Relaxed surfaces of TaSe2 (P-62c)

Miller indices refer to the conventional cell with roughly a = 9.2 Å, c = 13.6 Å. A slab's termination, or an adsorbate's site, needn't be the most stable one. Unless it was free, the lattice is the bulk crystal's, which may come from another functional.

A (0001) slab (28 Se and 14 Ta atoms, net moment 10.5 μB), relaxed in r2SCAN+D4:
42
Lattice="9.1543 0 0 -4.5772 7.9279 0 0 0 25.0471" pbc="T T F"
Se 7.191 0.379 7.451
Se 1.31 1.511 7.451
Se 4.577 2.643 7.451
Se -1.305 3.777 7.455
Se 1.959 4.909 7.455
Se 5.231 6.038 7.451
Se -0.654 7.17 7.455
Ta 0 0 9.114
Ta 3.274 1.131 9.117
Ta 6.538 2.27 9.117
Ta 0.656 3.398 9.122
Ta 3.919 4.527 9.117
Ta -1.963 5.661 9.122
Ta 1.307 6.797 9.122
Se 7.194 0.388 10.773
Se 1.316 1.504 10.773
Se 4.577 2.643 10.785
Se -1.305 3.775 10.785
Se 1.96 4.91 10.785
Se 5.222 6.036 10.773
Se -0.655 7.17 10.785
Se 3.922 0.758 14.262
Se 0.644 1.892 14.274
Se 6.537 3.018 14.262
Se 3.272 4.153 14.262
Se 0 5.285 14.262
Se -3.261 6.424 14.274
Se 2.617 7.54 14.274
Ta 0 0 15.933
Ta 5.884 1.131 15.925
Ta 2.614 2.267 15.925
Ta -0.658 3.401 15.93
Ta 5.233 4.53 15.925
Ta 1.961 5.658 15.93
Ta -1.303 6.797 15.93
Se 3.923 0.758 17.592
Se 0.654 1.89 17.596
Se 6.536 3.019 17.592
Se 3.272 4.151 17.592
Se 0 5.285 17.596
Se -3.267 6.417 17.596
Se 2.614 7.549 17.596
